Relaxed structures: P63/mmc Co(0001) on R-3m PtCoO2(0001)

4 cells of Co(0001) on 3 of PtCoO2(0001), with [2-1-10] along [10-10]; the film is strained by −1.1% and −1.1% in the plane and +1.2% along its normal. The learned potential PET-MAD placed the film on the substrate, for up to three pairs of terminations. DFT then relaxed up to 6 Å on each side of the interface, with the rest of the substrate held and the rest of the film rigid, and the same atoms of each slab alone.

The interface (Co30O12Pt6), relaxed in r2SCAN+rVV10:
48
Lattice="0 4.8763 0 -4.223 -2.4382 0 0 0 35.84" pbc="T T F"
O -4.221 0.813 6.816
O -1.405 0.813 6.816
O -2.813 3.251 6.816
Co -4.221 -0.813 7.686
Co -2.814 1.625 7.686
Co -1.406 4.063 7.686
O -2.814 -0.002 8.683
O -4.221 2.436 8.683
O -1.406 2.436 8.683
Pt -2.816 -0.001 10.653
Pt -1.408 2.437 10.653
Pt 0 4.875 10.653
O -4.221 2.438 12.65
O -2.814 -0.001 12.65
O -1.405 2.437 12.65
Co -2.816 -1.624 13.617
Co -4.22 0.808 13.618
Co -1.401 0.813 13.618
O -4.219 -0.814 14.575
O -2.811 1.624 14.575
O -1.403 4.062 14.576
Pt -2.797 1.627 16.693
Pt -1.385 4.06 16.705
Pt -4.179 -0.821 16.767
Co -2.193 0.413 18.817
Co -2.195 2.88 18.826
Co -0.042 4.106 18.826
Co -0.111 1.666 19.154
Co -2.867 -0.782 20.946
Co -2.869 1.655 20.892
Co -0.779 0.418 20.962
Co -0.778 2.907 20.963
Co -2.176 0.449 22.996
Co -0.062 1.665 22.981
Co -2.176 2.878 22.994
Co -0.051 4.105 23.003
Co -2.877 -0.776 24.985
Co -0.765 0.443 24.985
Co -2.877 1.662 24.985
Co -0.765 2.881 24.985
Co -2.173 0.443 27.012
Co -0.061 1.662 27.012
Co -2.173 2.881 27.012
Co -0.061 4.101 27.012
Co -2.877 -0.776 29.038
Co -0.765 0.443 29.038
Co -2.877 1.662 29.038
Co -0.765 2.881 29.038

The strained slab of P63/mmc Co(0001) alone (Co24), relaxed in r2SCAN+rVV10:
24
Lattice="0 4.8763 0 -4.223 -2.4382 0 0 0 24" pbc="T T F"
Co -2.167 0.44 7.015
Co -0.056 1.659 7.015
Co -2.167 2.878 7.015
Co -0.056 4.097 7.015
Co -2.877 -0.79 8.953
Co -0.766 0.429 8.953
Co -2.877 1.648 8.953
Co -0.766 2.868 8.953
Co -2.159 0.454 11.028
Co -0.048 1.673 11.028
Co -2.159 2.892 11.028
Co -0.048 4.111 11.028
Co -2.871 -0.779 13.013
Co -0.76 0.44 13.013
Co -2.871 1.659 13.013
Co -0.76 2.878 13.013
Co -2.167 0.44 15.04
Co -0.056 1.659 15.04
Co -2.167 2.878 15.04
Co -0.056 4.098 15.04
Co -2.871 -0.779 17.066
Co -0.76 0.44 17.066
Co -2.871 1.659 17.066
Co -0.76 2.878 17.066
